Relaxed surfaces of Hf2MnZn (P4/mmm)

Miller indices refer to the conventional cell with roughly a = 3.2 Å, c = 6.5 Å. A slab's termination, or an adsorbate's site, needn't be the most stable one. Unless it was free, the lattice is the bulk crystal's, which may come from another functional.

A (001) slab (4 Hf, 2 Mn and 2 Zn atoms), relaxed in r2SCAN with the first 4 atoms held:
8
Lattice="3.211 0 0 0 3.211 0 0 0 26.2519" pbc="T T F"
Mn 1.606 1.606 10.749
Hf 0 0 12.255
Zn 1.606 1.606 13.997
Hf 0 0 15.74
Zn 1.606 1.606 7.446
Hf 0 0 9.222
Mn 1.606 1.606 17.341
Hf 0 0 18.726

A (102) slab (14 Hf, 7 Mn and 7 Zn atoms), relaxed in r2SCAN:
28
Lattice="3.211 0 0 0 9.1355 0 0 0 28.8688" pbc="T T F"
Hf 0 3.152 7.377
Zn 1.606 5.691 7.509
Hf 0 8.326 7.656
Mn 1.606 1.253 7.951
Zn 1.606 3.489 9.71
Mn 1.606 8.018 9.834
Hf 0 1.156 9.932
Hf 0 5.867 9.855
Hf 0 7.96 12.049
Mn 1.606 5.764 12.084
Hf 0 3.597 12.186
Zn 1.606 1.205 12.287
Hf 0 5.73 14.301
Mn 1.606 3.546 14.434
Zn 1.606 8.113 14.434
Hf 0 1.361 14.568
Zn 1.606 5.886 16.582
Hf 0 3.494 16.682
Mn 1.606 1.327 16.785
Hf 0 8.266 16.82
Hf 0 5.935 18.937
Hf 0 1.224 19.014
Mn 1.606 8.209 19.035
Zn 1.606 3.602 19.158
Mn 1.606 5.838 20.918
Hf 0 7.901 21.212
Zn 1.606 1.4 21.359
Hf 0 3.939 21.492

A (103) slab (28 Hf, 14 Mn and 14 Zn atoms), relaxed in r2SCAN:
56
Lattice="3.211 0 0 0 23.2389 0 0 0 27.5687" pbc="T T F"
Zn 1.606 22.016 7.476
Hf 0 1.192 8.142
Hf 0 12.88 8.165
Hf 0 5.095 8.586
Hf 0 16.755 8.619
Mn 1.606 3.145 8.826
Mn 1.606 14.783 8.846
Zn 1.606 7.476 9.239
Zn 1.606 19.211 9.18
Hf 0 9.966 9.725
Hf 0 21.57 9.731
Mn 1.606 12.061 10.139
Mn 1.606 0.454 10.187
Hf 0 2.697 10.753
Hf 0 14.32 10.762
Zn 1.606 5.009 10.957
Zn 1.606 16.627 10.986
Hf 0 7.285 11.579
Hf 0 18.919 11.59
Mn 1.606 9.408 11.864
Mn 1.606 21.027 11.927
Hf 0 11.575 12.27
Hf 0 23.197 12.284
Zn 1.606 2.244 13.038
Zn 1.606 13.861 13.033
Hf 0 4.645 13.431
Hf 0 16.253 13.422
Mn 1.606 6.781 13.784
Mn 1.606 18.4 13.784
Hf 0 8.916 14.138
Hf 0 20.547 14.146
Zn 1.606 11.317 14.53
Zn 1.606 22.94 14.535
Hf 0 1.987 15.299
Hf 0 13.604 15.285
Mn 1.606 15.773 15.642
Mn 1.606 4.154 15.705
Hf 0 6.277 15.99
Hf 0 17.881 15.978
Zn 1.606 8.553 16.612
Zn 1.606 20.173 16.583
Hf 0 10.864 16.815
Hf 0 22.48 16.807
Mn 1.606 1.501 17.429
Mn 1.606 13.108 17.381
Hf 0 3.596 17.844
Hf 0 15.231 17.838
Zn 1.606 6.086 18.329
Zn 1.606 17.59 18.389
Mn 1.606 10.417 18.743
Mn 1.606 22.018 18.723
Hf 0 20.046 18.95
Hf 0 8.466 18.983
Hf 0 0.682 19.404
Hf 0 12.37 19.427
Zn 1.606 14.784 20.093

A (001) slab (16 Hf, 8 Mn and 8 Zn atoms), relaxed in r2SCAN:
32
Lattice="3.211 0 0 0 12.8442 0 0 0 27.9946" pbc="T T F"
Zn 1.606 8.176 7.452
Zn 1.606 11.09 7.452
Hf 0 9.633 9.185
Hf 0 3.211 9.315
Hf 0 6.443 9.266
Hf 0 12.823 9.266
Mn 1.606 1.628 10.717
Mn 1.606 4.794 10.717
Mn 1.606 7.999 10.74
Mn 1.606 11.267 10.74
Hf 0 9.633 12.244
Hf 0 0.016 12.283
Hf 0 3.211 12.295
Hf 0 6.406 12.283
Zn 1.606 1.607 14.029
Zn 1.606 4.815 14.029
Zn 1.606 8.029 13.965
Zn 1.606 11.237 13.965
Hf 0 6.438 15.712
Hf 0 9.633 15.7
Hf 0 12.828 15.712
Hf 0 3.211 15.751
Mn 1.606 1.577 17.255
Mn 1.606 4.845 17.255
Mn 1.606 8.05 17.278
Mn 1.606 11.216 17.278
Hf 0 0.021 18.729
Hf 0 6.401 18.729
Hf 0 9.633 18.68
Hf 0 3.211 18.81
Zn 1.606 1.754 20.542
Zn 1.606 4.668 20.542
